Relaxed structures: Si0.625Ge0.375/Si0.46875Ge0.53125 on Si0.25Ge0.75(001)

Each layer is strained to the substrate's lattice, and an alloy is one quasirandom cell.

A superlattice of the two layers (Ge44Si52), relaxed in r2SCAN:
96
Lattice="7.9139 0 0 0 7.9139 0 0 0 32.8122" pbc="T T T"
Si 0.004 0.008 0.738
Ge 3.954 0.005 0.713
Si 0.02 3.949 0.718
Ge 3.937 3.952 0.692
Si 1.953 0.007 2.078
Si 5.962 0.022 2.069
Si 1.953 3.949 2.077
Ge 5.963 3.931 2.078
Si 5.948 1.95 3.436
Si 1.966 1.973 3.414
Si 1.965 5.94 3.395
Ge 5.95 5.963 3.446
Si 3.954 1.968 4.719
Si 3.917 5.943 4.735
Si 0.003 1.969 4.775
Si 0.042 5.942 4.787
Ge 3.946 0.002 6.112
Si 0.03 3.958 6.091
Ge 3.925 3.952 6.08
Si 0.009 7.91 6.119
Si 1.951 0.024 7.465
Si 1.952 3.932 7.463
Ge 5.962 3.989 7.457
Si 5.961 7.883 7.459
Si 1.962 1.974 8.792
Ge 5.953 1.952 8.819
Ge 1.989 5.94 8.813
Si 5.926 5.961 8.842
Ge 0.041 1.971 10.231
Ge 3.919 1.97 10.169
Si 3.973 5.946 10.176
Ge 7.896 5.945 10.235
Si 0.009 0.003 11.618
Si 0.032 3.956 11.587
Ge 3.925 3.983 11.558
Ge 3.949 7.89 11.59
Si 5.959 0.026 12.938
Ge 5.96 3.93 12.926
Si 1.955 3.97 12.959
Si 1.955 7.903 12.961
Si 1.973 1.974 14.273
Si 5.94 1.959 14.298
Si 1.967 5.941 14.303
Ge 5.948 5.957 14.303
Si 0.005 1.975 15.617
Si 3.951 1.975 15.594
Si 3.935 5.94 15.625
Si 0.022 5.94 15.659
Ge 3.977 0.009 16.983
Ge 7.893 0.012 17.014
Ge 0.024 3.946 17.006
Ge 3.93 3.949 16.975
Ge 1.99 0.005 18.401
Si 5.924 0.025 18.396
Ge 5.923 3.932 18.404
Si 1.988 3.951 18.383
Si 5.907 1.948 19.768
Ge 2.007 2.012 19.781
Ge 2.007 5.901 19.781
Ge 5.907 5.968 19.778
Si 3.984 1.978 21.144
Ge 7.885 1.978 21.152
Si 3.958 5.934 21.179
Ge 7.913 5.934 21.189
Si 0.024 0.012 22.536
Si 3.933 0.011 22.479
Si 3.992 3.945 22.479
Si 7.881 3.944 22.536
Si 1.995 0.031 23.848
Ge 1.995 3.926 23.847
Ge 5.92 0.026 23.855
Si 5.92 3.93 23.855
Si 2.009 1.95 25.225
Si 5.905 2.008 25.225
Ge 5.904 5.904 25.227
Ge 2.01 5.967 25.228
Ge -0.001 1.98 26.567
Si 3.958 1.98 26.569
Si 3.962 5.936 26.619
Ge 7.908 5.936 26.621
Ge 3.996 0.013 27.963
Ge 7.876 0.015 28.02
Ge 0.027 3.943 28.023
Ge 3.928 3.946 27.966
Ge 1.994 0.006 29.366
Si 5.92 0.033 29.409
Ge 5.919 3.925 29.401
Si 1.993 3.951 29.384
Ge 2.007 1.998 30.766
Si 5.909 1.955 30.784
Ge 2.005 5.916 30.764
Ge 5.91 5.961 30.773
Si 3.973 1.974 32.133
Ge 7.896 1.974 32.157
Ge 0.003 5.939 32.184
Si 3.955 5.94 32.156
